Relaxed structures from a DFT study of F on O's site in amorphous In2O3

They can include metastable forms and reference structures, such as a clean host or a free molecule. Learned potentials proposed many of the starting structures, and made any amorphous part.

A periodic cell (FIn72O107, charge +1), relaxed in r2SCAN:
180
Lattice="13.4364 0 0 0 13.4364 0 0 0 13.4364" pbc="T T T"
O 12.624 12.006 0.098
O 11.11 4.035 0.218
O 1.984 3.777 0.257
In 7.352 9.667 0.346
O 12.367 1.676 0.422
O 8.434 2.138 0.398
In 2.239 9.055 0.41
O 6.409 7.665 0.468
In 6.84 3.554 0.602
O 11.071 6.968 0.625
O 0.223 9.435 0.625
O 1.829 7.036 0.824
In 13.293 3.781 1.025
O 8.032 5.334 1.066
O 5.496 10.591 1.199
O 9.375 13.044 1.188
O 10.734 10.405 1.285
In 13.159 7.157 1.391
In 2.691 13.228 1.436
In 3.724 3.889 1.708
In 10.331 5.283 1.662
O 6.748 0.446 1.764
In 10.091 8.479 1.783
O 4.507 5.852 1.964
In 12.758 10.755 2.016
O 8.017 10.49 2.176
O 3.302 1.795 2.314
O 5.753 3.273 2.307
In 6.535 6.502 2.255
In 12.416 0.893 2.447
In 8.698 1.301 2.363
O 2.972 8.917 2.399
O 1.014 0.151 2.527
O 12.532 5.4 2.51
In 6.45 12.006 2.494
O 12.001 8.568 2.724
O 13.428 2.765 2.847
In 9.827 11.63 2.794
O 2.057 4.634 2.914
O 8.603 7.566 2.913
O 4.33 12.747 2.94
O 10.597 1.852 2.982
In 2.802 6.591 2.961
In 4.756 9.648 2.997
O 11.798 12.401 3.035
In 5.273 1.419 3.221
O 9.668 4.709 3.43
O 0.925 7.561 3.437
In 1.702 1.813 3.733
O 5.855 8.046 3.674
O 0.573 10.984 3.721
F 8.46 12.901 3.827
O 7.728 2.131 4.012
In 0.25 4.569 4.129
In 7.739 9.225 4.08
In 1.72 9.373 4.145
O 6.862 5.62 4.174
O 9.686 10.059 4.185
O 6.187 10.8 4.169
In 12.469 7.642 4.533
In 10.326 3.155 4.629
In 8.904 6.218 4.735
O 3.589 10.184 4.793
O 4.733 2.711 4.935
O 5.951 0.209 4.989
O 0.215 0.915 5.002
In 6.758 3.714 5.039
O 3.454 6.238 5.078
In 4.554 12.044 5.077
In 13.181 12.365 5.103
O 1.662 3.262 5.346
O 10.801 6.771 5.398
In 5.583 6.776 5.492
In 7.916 0.692 5.583
O 12.138 3.758 5.591
O 0.054 6.098 5.602
O 7.89 7.912 5.737
O 11.195 12.286 5.737
O 12.669 9.338 5.811
In 10.833 10.273 5.843
O 8.788 4.296 5.857
O 9.788 1.626 6.042
In 3.489 4.224 6.064
O 1.866 8.715 6.161
O 3.454 13.333 6.35
In 0.01 2.327 6.531
O 5.574 4.853 6.487
In 5.007 1.294 6.636
In 3.843 9.398 6.833
O 6.949 2.311 6.897
In 1.563 6.756 6.882
O 8.402 12.668 6.934
In 11.681 5.672 7.019
O 5.105 11.122 7.024
O 4.982 7.77 7.213
O 0.233 11.953 7.182
In 10.483 13.43 7.31
In 0.611 9.933 7.431
In 9.05 3.003 7.525
O 9.859 10.039 7.585
In 8.816 8.272 7.671
O 12.232 1.18 7.809
O 4.103 2.788 7.776
O 2.605 5.246 7.834
In 6.945 11.604 7.963
O 10.496 7.013 8.208
O 2.618 10.477 8.218
O 0.984 2.811 8.317
In 5.97 3.893 8.325
O 10.722 4.145 8.289
O 13.333 6.141 8.301
O 7.767 6.606 8.291
In 3.582 12.332 8.251
O 5.46 13.362 8.572
O 1.955 7.972 8.741
O 7.091 9.525 8.675
O 9.689 1.41 8.873
O 12.833 9.472 9.037
In 13.312 13.138 8.997
O 2.032 0.067 9.136
O 8.018 4.025 9.065
In 6.143 7.544 9.064
In 2.752 2.065 9.193
O 11.076 12.341 9.165
In 9.364 5.696 9.325
In 0.823 4.542 9.406
In 10.96 10.254 9.382
O 5.164 5.452 9.496
In 3.283 6.397 9.547
In 11.529 2.537 9.596
O 7.905 12.004 9.794
In 0.142 7.676 9.905
O 4.385 8.16 10.058
O 5.915 2.707 10.191
O 9.44 8.997 10.153
In 2.852 9.569 10.2
In 9.435 13.33 10.282
O 12.851 1.164 10.498
In 5.759 0.562 10.565
O 2.735 3.627 10.646
O 12.61 4.073 10.567
O 3.783 11.455 10.57
O 1.489 6.109 10.667
In 7.765 10.114 10.657
O 3.711 1.049 10.95
In 8.007 2.984 10.873
O 0.45 12.123 10.981
O 6.901 7.302 11.085
O 10.063 3.009 11.189
O 7.799 0.926 11.299
In 5.011 4.342 11.335
O 12.173 7.264 11.336
O 9.68 6.063 11.411
O 1.196 9.077 11.359
In 2.405 12.828 11.35
O 11.283 10.254 11.646
In 10.447 8.207 11.819
In 11.668 5.284 11.948
O 3.949 6.046 12.008
O 6.23 9.828 11.98
O 10.562 0.146 12.063
O 7.053 4.427 12.118
In 5.153 7.813 12.137
In 13.301 10.448 12.13
In 13.018 0.309 12.359
In 2.868 2.392 12.397
O 5.735 12.969 12.431
O 3.693 9.245 12.497
In 4.708 11.151 12.634
O 8.423 11.341 12.594
In 1.956 5.676 12.665
In 7.937 6.429 12.656
O 1.696 0.738 12.905
In 10.432 2.126 13.033
In 10.46 11.711 13.091
O 4.694 3.236 13.162
O 13.354 5.482 13.236
In 7.662 13.335 13.191
O 8.967 8.383 13.275
O 2.812 11.742 13.422

A periodic cell (FIn72O107, charge +1), relaxed in HSE06:
180
Lattice="13.4364 0 0 0 13.4364 0 0 0 13.4364" pbc="T T T"
O 12.596 12.05 0.079
O 11.076 4.029 0.199
O 1.981 3.781 0.257
In 7.36 9.648 0.349
O 12.341 1.686 0.41
O 8.439 2.133 0.419
O 6.417 7.661 0.476
In 2.241 9.005 0.452
In 6.853 3.544 0.596
O 0.288 9.554 0.629
O 11.073 6.925 0.652
O 1.766 7.025 0.823
In 13.286 3.758 1.025
O 8.013 5.336 1.063
O 5.495 10.571 1.209
O 9.369 13.027 1.185
O 10.761 10.394 1.289
In 13.143 7.085 1.432
In 2.727 13.27 1.462
In 10.302 5.25 1.648
In 3.717 3.883 1.688
O 6.763 0.416 1.759
In 10.126 8.463 1.769
O 4.497 5.845 1.951
In 12.78 10.803 2.013
O 8.02 10.479 2.167
O 3.309 1.797 2.343
O 5.729 3.249 2.253
In 6.516 6.489 2.255
In 12.409 0.884 2.416
In 8.701 1.279 2.369
O 2.993 8.882 2.424
O 1.018 0.151 2.505
O 12.548 5.337 2.507
In 6.439 11.988 2.478
O 12.032 8.514 2.712
O 13.428 2.736 2.841
In 9.828 11.618 2.774
O 2.06 4.629 2.91
O 8.648 7.57 2.912
O 10.592 1.833 2.992
In 2.818 6.564 2.996
In 4.772 9.627 3.01
O 11.792 12.409 3.014
O 4.352 12.764 2.957
In 5.305 1.426 3.232
O 9.687 4.692 3.426
O 0.949 7.545 3.473
In 1.695 1.809 3.729
O 5.892 8.043 3.669
O 0.552 10.963 3.76
F 8.495 12.905 3.836
O 7.677 2.11 3.99
In 0.261 4.554 4.135
In 7.766 9.214 4.065
O 6.879 5.612 4.17
In 1.728 9.364 4.153
O 9.688 10.086 4.196
O 6.196 10.789 4.153
In 10.351 3.146 4.625
In 12.478 7.641 4.55
In 8.925 6.208 4.712
O 3.594 10.186 4.79
O 4.759 2.725 4.936
O 5.952 0.209 5.007
O 0.303 0.889 5.049
O 3.545 6.213 5.029
In 6.776 3.713 5.058
In 4.58 12.04 5.081
In 13.221 12.365 5.146
O 1.679 3.27 5.332
O 10.822 6.726 5.382
In 5.615 6.771 5.499
In 7.911 0.691 5.58
O 12.158 3.727 5.575
O 0.051 6.085 5.612
O 7.923 7.901 5.722
O 8.796 4.28 5.838
O 12.654 9.318 5.833
In 10.841 10.287 5.844
O 11.242 12.283 5.762
O 9.774 1.629 6.031
In 3.502 4.25 6.046
O 1.87 8.706 6.171
O 3.486 13.324 6.358
In 0.03 2.327 6.53
O 5.596 4.853 6.497
In 5.002 1.311 6.621
In 3.853 9.405 6.822
O 6.947 2.308 6.896
In 1.493 6.767 6.934
O 8.399 12.68 6.937
In 11.667 5.67 7.031
O 5.117 11.124 7.019
O 5.019 7.804 7.196
O 0.253 11.932 7.212
In 10.488 0.006 7.3
In 0.616 9.918 7.446
In 9.038 3.005 7.511
O 9.873 10.009 7.574
In 8.8 8.275 7.663
O 12.243 1.176 7.795
O 4.1 2.789 7.769
O 2.623 5.291 7.793
In 6.938 11.631 7.975
O 10.455 6.992 8.189
O 2.639 10.469 8.214
O 0.982 2.843 8.302
In 5.946 3.901 8.334
O 10.703 4.143 8.273
O 13.311 6.124 8.328
O 7.742 6.652 8.339
In 3.58 12.335 8.25
O 5.454 13.345 8.601
O 7.081 9.555 8.707
O 1.916 7.976 8.752
O 9.694 1.416 8.851
O 8.005 4.029 9.047
O 12.809 9.449 9.019
In 13.314 13.151 8.998
O 2.035 0.082 9.123
In 6.122 7.589 9.09
In 2.739 2.074 9.171
O 11.065 12.345 9.15
In 9.336 5.697 9.317
In 10.958 10.271 9.37
In 0.794 4.527 9.451
O 5.125 5.448 9.505
In 3.258 6.396 9.537
In 11.502 2.542 9.585
O 7.93 12.024 9.785
In 0.13 7.686 9.931
O 4.346 8.154 10.072
O 5.904 2.735 10.195
O 9.433 9.048 10.167
In 2.837 9.581 10.197
In 9.436 13.357 10.268
O 12.786 1.149 10.488
In 5.747 0.588 10.573
O 2.644 3.618 10.614
O 12.562 4.075 10.565
O 3.758 11.445 10.59
O 1.482 6.113 10.671
In 7.766 10.167 10.669
O 3.71 1.07 10.938
In 7.99 2.989 10.853
O 0.472 12.151 10.99
O 6.831 7.243 11.113
O 10.033 2.988 11.173
O 7.783 0.944 11.29
O 12.15 7.256 11.339
O 1.18 9.104 11.337
In 5.04 4.388 11.354
O 9.662 6.071 11.395
In 2.423 12.855 11.368
O 11.308 10.254 11.648
In 10.439 8.225 11.789
In 11.648 5.288 11.956
O 3.928 6.047 12.037
O 6.239 9.815 11.988
O 10.499 0.143 12.067
O 7.066 4.412 12.129
In 13.317 10.486 12.136
In 5.126 7.815 12.163
In 13.03 0.336 12.349
In 2.849 2.425 12.36
O 5.776 12.944 12.4
O 3.685 9.253 12.551
In 4.722 11.151 12.634
O 8.432 11.324 12.601
In 1.934 5.668 12.668
In 7.934 6.435 12.658
O 1.663 0.796 12.857
In 10.412 2.124 13.011
O 4.67 3.253 13.126
In 10.465 11.705 13.086
O 13.34 5.44 13.229
In 7.682 13.327 13.175
O 8.985 8.369 13.268
O 2.896 11.883 13.4

A periodic cell (FIn72O107, charge -1), relaxed in r2SCAN:
180
Lattice="13.4364 0 0 0 13.4364 0 0 0 13.4364" pbc="T T T"
O 12.613 12.041 0.136
O 1.952 3.795 0.249
O 11.089 4.065 0.228
O 12.375 1.706 0.403
O 8.419 2.189 0.351
In 2.212 9.061 0.418
In 7.33 9.668 0.369
O 6.371 7.667 0.502
In 6.825 3.586 0.606
O 11.043 7.082 0.684
O 0.206 9.478 0.661
O 1.792 7.051 0.833
In 13.266 3.808 1.033
O 8.029 5.353 1.077
O 9.366 13.112 1.137
O 5.447 10.584 1.173
In 13.131 7.191 1.409
O 10.654 10.541 1.432
In 2.715 13.268 1.42
In 10.311 5.352 1.65
O 6.761 0.441 1.735
In 3.709 3.892 1.707
In 10.044 8.612 1.948
O 4.487 5.863 1.992
In 12.687 10.785 2.067
O 7.976 10.484 2.205
In 8.714 1.359 2.299
O 3.31 1.817 2.33
O 5.732 3.267 2.282
In 6.533 6.512 2.296
In 12.435 0.904 2.425
O 2.948 8.924 2.404
In 6.402 11.998 2.434
O 1.027 0.158 2.504
O 12.529 5.415 2.509
O 12.027 8.594 2.747
O 0.011 2.768 2.843
O 10.624 1.906 2.911
O 2.043 4.647 2.907
O 4.334 12.797 2.929
In 2.793 6.59 3.01
O 8.553 7.553 2.952
In 4.74 9.618 2.994
In 9.683 11.832 3.008
O 11.789 12.464 3.103
In 5.325 1.421 3.257
O 9.684 4.683 3.403
O 0.929 7.572 3.465
In 1.71 1.789 3.741
O 5.828 8.034 3.734
O 0.54 10.994 3.74
O 7.704 2.058 3.973
In 0.253 4.564 4.128
O 9.772 9.914 4.062
O 6.102 10.803 4.095
O 6.836 5.537 4.162
In 7.71 9.241 4.211
In 1.705 9.399 4.153
In 10.337 3.129 4.621
In 12.471 7.65 4.558
In 8.897 6.156 4.713
O 3.567 10.202 4.807
O 6.082 0.143 4.994
O 0.207 0.893 4.997
O 4.794 2.658 4.963
In 8.258 0.172 5.075
In 6.799 3.642 5.095
O 3.398 6.219 5.143
In 4.591 12.051 5.08
In 13.085 12.356 5.104
O 1.678 3.242 5.34
O 10.799 6.75 5.385
In 5.625 6.747 5.534
O 12.156 3.743 5.574
O 0.06 6.087 5.602
O 7.832 7.712 5.748
O 8.823 4.254 5.846
O 12.624 9.346 5.829
In 10.727 10.202 5.843
O 11.101 12.22 5.763
O 9.787 1.57 5.963
In 3.519 4.153 6.095
F 7.881 10.367 6.05
O 1.847 8.718 6.166
O 3.541 13.359 6.345
In 0.011 2.307 6.519
O 5.556 4.859 6.497
In 5.21 1.227 6.692
In 1.621 6.728 6.836
In 3.839 9.408 6.833
O 6.934 2.45 7.002
In 11.676 5.639 7.013
O 8.381 12.886 7.014
O 5.124 11.115 7.063
O 4.958 7.767 7.235
O 0.2 11.951 7.169
In 10.461 0 7.33
In 0.581 9.932 7.422
In 9.005 2.893 7.493
In 8.773 8.214 7.637
O 9.934 9.919 7.663
O 12.231 1.154 7.789
O 4.132 2.75 7.753
In 7.126 11.413 7.783
O 2.596 5.217 7.865
O 10.715 4.089 8.248
O 10.471 6.962 8.192
O 2.599 10.487 8.211
In 3.617 12.33 8.239
O 0.99 2.782 8.294
In 5.989 3.902 8.342
O 13.338 6.129 8.287
O 7.744 6.558 8.343
O 5.405 0.002 8.591
O 1.955 7.962 8.743
O 7.125 9.43 8.716
O 9.722 1.401 8.909
In 13.305 13.123 8.989
O 2.029 0.042 9.128
In 2.776 2.038 9.15
O 8.056 3.988 9.094
In 6.126 7.522 9.095
O 12.861 9.478 9.074
O 11.095 12.305 9.179
In 9.368 5.653 9.334
In 0.847 4.525 9.379
O 5.149 5.449 9.508
In 10.97 10.214 9.453
In 11.526 2.531 9.58
In 3.268 6.397 9.559
O 7.959 11.925 9.699
In 0.132 7.656 9.896
O 4.366 8.16 10.084
O 5.915 2.724 10.233
In 2.82 9.565 10.186
O 9.466 8.973 10.263
In 9.432 13.279 10.272
O 12.86 1.166 10.479
O 12.625 4.065 10.54
In 5.744 0.583 10.556
O 2.708 3.62 10.6
O 3.762 11.442 10.574
O 1.471 6.104 10.671
In 7.778 10.099 10.67
In 8.017 2.978 10.903
O 3.693 1.061 10.953
O 0.439 12.125 10.996
O 6.861 7.276 11.121
O 10.083 3.042 11.203
O 7.806 0.904 11.27
In 5.008 4.355 11.347
O 12.151 7.245 11.319
In 2.396 12.841 11.341
O 9.669 6.055 11.439
O 1.186 9.076 11.388
O 11.29 10.25 11.735
In 11.653 5.253 11.913
In 10.47 8.201 11.945
O 10.577 0.148 12.049
O 3.921 6.045 12.022
O 6.228 9.821 11.985
O 7.044 4.44 12.13
In 5.128 7.814 12.166
In 13.307 10.47 12.172
In 12.998 0.314 12.345
In 2.825 2.421 12.367
O 5.728 12.969 12.409
O 3.676 9.247 12.519
In 4.695 11.149 12.608
O 8.419 11.35 12.588
In 1.918 5.698 12.675
In 7.931 6.452 12.68
O 1.673 0.761 12.89
In 10.436 2.135 13.035
O 4.653 3.252 13.155
O 13.313 5.505 13.232
In 10.443 11.737 13.162
In 7.653 13.335 13.169
O 8.941 8.395 13.346
O 2.817 11.785 13.4

A periodic cell (FIn72O107, charge -1), relaxed in HSE06:
180
Lattice="13.4364 0 0 0 13.4364 0 0 0 13.4364" pbc="T T T"
O 12.587 12.081 0.119
O 1.94 3.805 0.247
O 11.06 4.065 0.206
O 12.347 1.713 0.391
O 8.443 2.184 0.385
In 7.339 9.65 0.376
O 6.376 7.667 0.515
In 2.216 9.019 0.471
In 6.865 3.578 0.621
O 11.041 7.053 0.72
O 0.268 9.584 0.667
O 1.727 7.045 0.824
In 13.256 3.789 1.026
O 8.021 5.362 1.078
O 9.36 13.079 1.133
O 5.458 10.579 1.184
In 13.115 7.132 1.439
O 10.679 10.525 1.437
In 2.763 13.31 1.458
In 10.291 5.326 1.638
O 6.777 0.41 1.709
In 3.706 3.891 1.681
In 10.075 8.598 1.947
O 4.481 5.86 1.986
In 12.705 10.808 2.072
O 5.71 3.245 2.227
O 7.987 10.461 2.203
In 8.725 1.315 2.307
O 3.316 1.826 2.349
In 6.521 6.506 2.301
In 12.438 0.893 2.394
O 2.979 8.892 2.434
In 6.419 11.988 2.428
O 1.041 0.163 2.488
O 12.549 5.367 2.507
O 12.059 8.56 2.744
O 0.011 2.746 2.829
O 10.623 1.871 2.928
O 2.054 4.639 2.908
O 8.593 7.552 2.954
In 4.764 9.609 3.005
In 9.695 11.818 3.002
O 4.371 12.829 2.951
In 2.818 6.558 3.062
O 11.803 12.467 3.093
In 5.363 1.43 3.27
O 9.705 4.662 3.395
O 0.961 7.558 3.497
In 1.709 1.795 3.734
O 5.866 8.037 3.733
O 0.529 10.964 3.775
O 7.649 2.04 3.937
In 0.265 4.547 4.13
O 9.783 9.928 4.087
O 6.116 10.805 4.085
O 6.848 5.527 4.156
In 7.738 9.222 4.202
In 1.725 9.388 4.167
In 10.355 3.113 4.616
In 12.49 7.638 4.57
In 8.916 6.136 4.694
O 3.582 10.205 4.811
O 6.091 0.146 5.033
O 0.285 0.871 5.03
O 4.817 2.669 4.963
In 8.248 0.158 5.065
In 6.806 3.638 5.106
O 3.489 6.2 5.11
In 4.621 12.053 5.086
In 13.124 12.361 5.124
O 1.693 3.25 5.326
O 10.828 6.697 5.36
In 5.652 6.742 5.542
O 12.171 3.711 5.551
O 0.069 6.068 5.609
O 7.862 7.679 5.736
O 8.824 4.23 5.82
O 11.156 12.209 5.779
O 9.758 1.564 5.948
O 12.626 9.306 5.855
In 10.759 10.206 5.851
In 3.529 4.181 6.085
F 7.833 10.302 6.069
O 1.863 8.709 6.181
O 3.559 13.347 6.34
In 0.025 2.304 6.511
O 5.574 4.861 6.507
In 5.195 1.241 6.693
In 3.861 9.42 6.828
In 1.548 6.747 6.9
O 6.92 2.458 7.016
In 11.661 5.637 7.02
O 8.411 12.834 6.982
O 5.138 11.13 7.075
O 5 7.803 7.224
O 0.219 11.932 7.187
In 10.465 0.003 7.308
In 0.592 9.923 7.433
In 8.989 2.893 7.478
In 8.749 8.213 7.625
O 9.941 9.886 7.647
O 4.113 2.765 7.741
O 12.236 1.144 7.764
O 2.597 5.259 7.845
In 7.139 11.4 7.779
O 10.698 4.082 8.222
O 10.427 6.939 8.166
O 2.624 10.484 8.206
In 3.609 12.344 8.231
O 0.975 2.811 8.274
In 5.964 3.906 8.348
O 13.313 6.127 8.306
O 7.721 6.601 8.392
O 5.359 0.045 8.608
O 1.922 7.969 8.761
O 7.119 9.446 8.753
O 9.718 1.401 8.877
In 13.303 13.134 8.983
O 2.025 0.06 9.115
In 2.755 2.05 9.127
O 8.046 3.995 9.079
In 6.102 7.553 9.127
O 12.835 9.46 9.051
O 11.078 12.306 9.163
In 9.341 5.656 9.325
In 0.818 4.519 9.405
In 10.965 10.228 9.435
O 5.111 5.445 9.516
In 11.498 2.538 9.561
In 3.242 6.396 9.568
O 7.965 11.951 9.683
In 0.12 7.674 9.925
O 4.329 8.158 10.104
O 5.904 2.761 10.241
In 2.807 9.581 10.181
O 9.458 9.032 10.279
In 9.43 13.304 10.255
O 12.787 1.15 10.46
O 12.573 4.077 10.522
In 5.726 0.619 10.559
O 2.597 3.61 10.563
O 3.733 11.437 10.6
O 1.453 6.111 10.678
In 7.775 10.16 10.684
O 3.686 1.092 10.941
In 8.003 2.983 10.881
O 0.457 12.151 11.003
O 10.056 3.023 11.184
O 6.776 7.191 11.157
O 7.794 0.923 11.261
O 12.128 7.245 11.325
In 5.057 4.413 11.377
O 9.653 6.064 11.421
O 1.171 9.108 11.364
In 2.41 12.875 11.356
O 11.314 10.251 11.741
In 11.634 5.26 11.913
In 10.461 8.226 11.919
O 10.521 0.145 12.048
O 3.893 6.052 12.04
O 6.237 9.806 11.994
O 7.069 4.416 12.155
In 5.098 7.821 12.199
In 13.321 10.507 12.179
In 13.001 0.337 12.33
In 2.8 2.46 12.327
O 5.769 12.945 12.362
O 3.669 9.262 12.583
In 4.71 11.154 12.61
O 8.427 11.334 12.591
In 1.892 5.693 12.676
In 7.932 6.46 12.685
O 1.63 0.823 12.828
In 10.42 2.135 13.01
O 4.616 3.28 13.118
In 7.67 13.323 13.149
O 13.293 5.47 13.223
In 10.448 11.732 13.162
O 8.951 8.379 13.333
O 2.906 11.932 13.388
